Relaxed surfaces of Nd2Rh2Al (C2/c)

Miller indices refer to the conventional cell with roughly a = 10.2 Å, b = 5.7 Å, c = 7.6 Å, beta = 103.9°. A slab's termination, or an adsorbate's site, needn't be the most stable one. Unless it was free, the lattice is the bulk crystal's, which may come from another functional.

A (100) slab (4 Al, 8 Nd and 8 Rh atoms), relaxed in r2SCAN:
20
Lattice="5.6722 0 0 0 7.6453 0 0 0 23.3929" pbc="T T F"
Nd 1.015 3.285 7.677
Nd 4.657 7.108 7.677
Rh 3.811 2.297 8.158
Rh 1.861 6.12 8.158
Al 2.188 0.683 9.244
Al 3.484 4.506 9.244
Rh 2.026 2.856 10.517
Rh 3.646 6.679 10.517
Nd 4.937 1.791 10.628
Nd 0.735 5.614 10.628
Nd 2.101 0.808 12.765
Nd 3.571 4.631 12.765
Rh 0.81 3.566 12.875
Rh 4.863 7.388 12.875
Al 5.024 1.916 14.149
Al 0.648 5.739 14.149
Rh 0.975 0.302 15.235
Rh 4.697 4.125 15.235
Nd 1.821 3.136 15.716
Nd 3.851 6.959 15.716

A (100) slab with N added as an adsorbate (4 Al, 1 N, 8 Nd and 8 Rh atoms), relaxed in r2SCAN with the first 10 atoms held:
21
Lattice="5.6722 0 0 0 7.6453 0 0 0 23.3929" pbc="T T F"
Nd 1.015 3.285 6.427
Nd 4.657 7.108 6.427
Rh 3.811 2.297 6.908
Rh 1.861 6.12 6.908
Al 2.188 0.683 7.994
Al 3.484 4.506 7.994
Rh 2.026 2.856 9.267
Rh 3.646 6.679 9.267
Nd 4.937 1.791 9.378
Nd 0.735 5.614 9.378
Nd 2.135 0.817 11.527
Rh 0.648 3.503 11.49
Nd 3.551 4.638 11.532
Rh 5.023 7.288 11.653
Al 5.051 1.831 12.846
Al 0.863 5.594 13.118
N 2.641 5.019 13.787
Rh 4.774 3.977 13.911
Rh 0.958 0.31 13.987
Nd 3.753 6.877 14.491
Nd 1.733 3.096 14.667
